Relaxed structures: BaYCu2Ge2

In BaYCu2Ge2, every Y atom was replaced by Sc, La or Lu. Each began in the structure of BaYCu2Ge2, and the atoms and the lattice relaxed within its symmetry.

BaScCu2Ge2 (P-3m1), relaxed in PBEsol (our DFT code):
{"group": "P-3m1", "cell": {"a": 4.247, "c": 7.721}, "sites": [["Ba", "1a", 0, 0, 0], ["Cu", "2d", "1/3", "2/3", 0.3371], ["Ge", "2d", "1/3", "2/3", 0.6928], ["Sc", "1b", 0, 0, 0.5]]}

BaScCu2Ge2 (P-3m1), relaxed in LDA (GPAW):
{"group": "P-3m1", "cell": {"a": 4.203, "c": 7.664}, "sites": [["Ba", "1a", 0, 0, 0], ["Cu", "2d", "1/3", "2/3", 0.3378], ["Ge", "2d", "1/3", "2/3", 0.6921], ["Sc", "1b", 0, 0, 0.5]]}

BaLaCu2Ge2 (P-3m1), relaxed in PBEsol (our DFT code):
{"group": "P-3m1", "cell": {"a": 4.227, "c": 8.984}, "sites": [["Ba", "1a", 0, 0, 0], ["Cu", "2d", "1/3", "2/3", 0.272], ["Ge", "2d", "1/3", "2/3", 0.7282], ["La", "1b", 0, 0, 0.5]]}

BaLaCu2Ge2 (P-3m1), relaxed in LDA (GPAW):
{"group": "P-3m1", "cell": {"a": 4.195, "c": 8.875}, "sites": [["Ba", "1a", 0, 0, 0], ["Cu", "2d", "1/3", "2/3", 0.2727], ["Ge", "2d", "1/3", "2/3", 0.7275], ["La", "1b", 0, 0, 0.5]]}

BaLuCu2Ge2 (P-3m1), relaxed in PBEsol (our DFT code):
{"group": "P-3m1", "cell": {"a": 4.293, "c": 7.845}, "sites": [["Ba", "1a", 0, 0, 0], ["Cu", "2d", "1/3", "2/3", 0.3256], ["Ge", "2d", "1/3", "2/3", 0.6983], ["Lu", "1b", 0, 0, 0.5]]}

BaLuCu2Ge2 (P-3m1), relaxed in LDA (GPAW):
{"group": "P-3m1", "cell": {"a": 4.25, "c": 7.775}, "sites": [["Ba", "1a", 0, 0, 0], ["Cu", "2d", "1/3", "2/3", 0.3266], ["Ge", "2d", "1/3", "2/3", 0.6976], ["Lu", "1b", 0, 0, 0.5]]}

BaScCu2Ge2 (P-3m1), held on the lattice of BaYCu2Ge2, relaxed in r2SCAN (our DFT code):
{"group": "P-3m1", "cell": {"a": 4.347, "c": 8.13}, "sites": [["Ba", "1a", 0, 0, 0], ["Cu", "2d", "1/3", "2/3", 0.3443], ["Ge", "2d", "1/3", "2/3", 0.6897], ["Sc", "1b", 0, 0, 0.5]]}

BaScCu2Ge2 (P-3m1), held on the lattice of BaYCu2Ge2, relaxed in PBEsol (our DFT code):
{"group": "P-3m1", "cell": {"a": 4.324, "c": 7.945}, "sites": [["Ba", "1a", 0, 0, 0], ["Cu", "2d", "1/3", "2/3", 0.3421], ["Ge", "2d", "1/3", "2/3", 0.6893], ["Sc", "1b", 0, 0, 0.5]]}

BaScCu2Ge2 (P-3m1), held on the lattice of BaYCu2Ge2, relaxed in LDA (GPAW):
{"group": "P-3m1", "cell": {"a": 4.281, "c": 7.875}, "sites": [["Ba", "1a", 0, 0, 0], ["Cu", "2d", "1/3", "2/3", 0.3428], ["Ge", "2d", "1/3", "2/3", 0.6887], ["Sc", "1b", 0, 0, 0.5]]}
